Relaxed surfaces of Bi3SeBr7 (P3m1)

Miller indices refer to the conventional cell with roughly a = 8.3 Å, c = 6.6 Å. A slab's termination, or an adsorbate's site, needn't be the most stable one. Unless it was free, the lattice is the bulk crystal's, which may come from another functional.

A (0001) slab (6 Bi, 14 Br and 2 Se atoms), relaxed in r2SCAN with the first 8 atoms held:
22
Lattice="8.3199 0 0 -4.1599 7.2052 0 0 0 24.5228" pbc="T T F"
Br 0 2.425 10.632
Br -2.059 5.993 10.632
Br 2.059 5.993 10.632
Se 4.16 2.402 10.654
Br 0 4.803 13.869
Br 2.119 1.223 13.995
Br 6.201 1.223 13.995
Br 4.16 4.759 13.995
Br 0 4.803 7.206
Br 2.124 1.226 7.36
Br 6.196 1.226 7.36
Br 4.16 4.752 7.36
Bi 4.16 0.076 9.041
Bi 2.146 3.565 9.041
Bi 6.174 3.565 9.041
Bi 4.16 0.072 15.682
Bi 2.143 3.566 15.682
Bi 6.177 3.566 15.682
Br 0 2.437 17.275
Se 4.16 2.402 17.292
Br -2.049 5.987 17.275
Br 2.049 5.987 17.275

A (11-20) slab (9 Bi, 21 Br and 3 Se atoms), relaxed in r2SCAN:
33
Lattice="6.639 0 0 0 14.4105 0 0 0 26.8988" pbc="T T F"
Br 4.939 6.909 6.678
Bi 3.955 4.379 7.308
Br 1.596 5.648 7.366
Br 2.396 2.291 8.665
Br 1.496 9.508 9.111
Bi 3.223 7.402 9.422
Br 4.775 12.132 9.528
Se 5 4.931 9.691
Bi 3.17 3.512 11.203
Br 1.605 6.175 11.253
Br 4.77 8.586 11.343
Bi 3.101 11.066 11.331
Br 4.829 1.302 11.432
Br 1.406 13.415 11.398
Br 1.302 2.468 13.449
Br 4.578 4.68 13.449
Br 1.382 9.8 13.449
Se 4.668 12.076 13.449
Bi 3.095 14.376 13.449
Br 4.829 1.302 15.467
Br 1.406 13.415 15.501
Br 1.605 6.175 15.646
Br 4.77 8.586 15.555
Bi 3.101 11.066 15.567
Bi 3.17 3.512 15.695
Se 5 4.931 17.208
Br 4.775 12.132 17.371
Bi 3.223 7.402 17.477
Br 1.496 9.508 17.788
Br 2.396 2.291 18.234
Br 1.596 5.648 19.533
Bi 3.955 4.379 19.591
Br 4.939 6.909 20.22

A (10-12) slab (12 Bi, 28 Br and 4 Se atoms), relaxed in r2SCAN with the first 22 atoms held:
44
Lattice="8.3199 0 0 0 15.8662 0 0 0 29.1122" pbc="T T F"
Br 2.119 4.568 11.857
Br 6.201 4.568 11.857
Bi 2.144 7.402 12.41
Bi 6.176 7.402 12.41
Br 2.059 10.27 12.838
Br 6.26 10.27 12.838
Br 4.16 1.223 13.26
Br 0 1.234 13.393
Bi 4.16 4.23 13.872
Br 0 7.03 14.33
Se 4.16 7.018 14.36
Br 2.041 13.89 14.872
Br 6.279 13.89 14.872
Bi 2.016 0.857 15.425
Bi 6.304 0.857 15.425
Br 2.1 3.726 15.852
Br 6.219 3.726 15.852
Br 0 10.545 16.275
Br 4.16 10.556 16.408
Bi 0 13.552 16.886
Br 4.16 0.486 17.345
Se 0 0.474 17.375
Br 4.16 15.033 8.11
Br 0 15.231 8.229
Br 2.048 11.814 8.904
Br 6.271 11.814 8.904
Bi 2.053 14.243 10.019
Bi 6.267 14.243 10.019
Br 0 7.866 10.209
Br 4.16 7.843 10.372
Bi 0 10.853 11.057
Br 4.16 13.441 11.796
Se 0 13.476 11.865
Br 2.089 7.396 17.84
Br 6.231 7.396 17.84
Bi 2.136 10.046 18.453
Bi 6.184 10.046 18.453
Br 2.006 13.126 18.794
Br 6.313 13.126 18.794
Br 0 9.787 20.36
Se 4.16 9.761 20.413
Bi 4.16 6.998 20.456
Br 2.179 6.904 22.156
Br 6.141 6.904 22.156

A (11-22) slab (15 Bi, 35 Br and 5 Se atoms), relaxed in r2SCAN with the first 27 atoms held:
55
Lattice="10.6441 0 0 0 14.4105 0 0 0 29.9575" pbc="T T F"
Br 8.838 1.213 12.349
Br 3.557 5.982 12.371
Bi 6.205 7.132 12.417
Br 8.806 8.418 12.374
Br 3.496 13.187 12.419
Br 1.822 2.402 13.594
Bi 4.629 3.639 13.675
Se 7.209 4.803 13.676
Br 1.901 9.652 13.692
Br 7.196 11.985 13.659
Bi 4.53 10.845 13.754
Br 5.586 8.418 14.943
Br 5.554 1.213 14.969
Br 0.244 5.982 15.014
Br 0.305 13.187 14.965
Bi 2.954 14.337 15.012
Br 9.215 9.607 16.189
Br 9.293 2.447 16.287
Bi 1.278 3.639 16.349
Br 3.944 4.78 16.254
Bi 1.378 10.845 16.27
Se 3.958 12.009 16.27
Br 2.335 1.213 17.538
Br 7.698 5.982 17.56
Bi 10.346 7.132 17.607
Br 2.303 8.418 17.564
Br 7.637 13.187 17.609
Br 9.545 12.908 7.224
Br 8.343 2.306 8.436
Br 8.999 9.549 8.722
Bi 0.59 11.539 8.795
Br 1.863 13.947 9.079
Br 6.758 6.068 9.797
Bi 9.305 0.141 9.865
Br 6.861 13.339 9.862
Br 4.997 9.626 10.978
Bi 7.893 3.801 11.12
Bi 7.929 10.757 11.08
Br 5.083 2.477 11.164
Br 10.336 4.826 11.213
Se 10.348 12.086 11.257
Br 6.022 2.304 18.896
Se 0.731 4.843 18.857
Br 0.555 11.886 18.879
Bi 8.745 3.78 19.021
Bi 8.589 10.654 19.018
Br 6.05 9.466 19.804
Br 4.509 12.866 19.905
Bi 7.174 0.066 20.014
Br 9.673 1.177 20.233
Br 9.818 8.433 20.201
Br 8.347 4.852 21.417
Se 8.362 12.053 21.389
Bi 5.786 11.549 21.859
Br 5.967 14.061 23.036
